Relaxed crystal structures

NiMnV4O12 (C2), relaxed in r2SCAN+U:
{"group": "C2", "cell": {"a": 10.02, "b": 8.99, "c": 5.796, "beta": 110.91}, "sites": [["Ni", "2a", 0, -0.001, 0], ["Mn", "2b", 0, 0.828, 0.5], ["V", "4c", 0.2011, 0.3229, 0.9902], ["V", "4c", 0.2045, 0.5039, 0.4973], ["O", "4c", 0.1155, 0.9921, 0.3778], ["O", "4c", 0.1188, 0.8334, 0.9024], ["O", "4c", 0.1359, 0.4074, 0.696], ["O", "4c", 0.143, 0.423, 0.2], ["O", "4c", 0.1433, 0.1503, 0.9696], ["O", "4c", 0.1523, 0.6783, 0.4775]]}
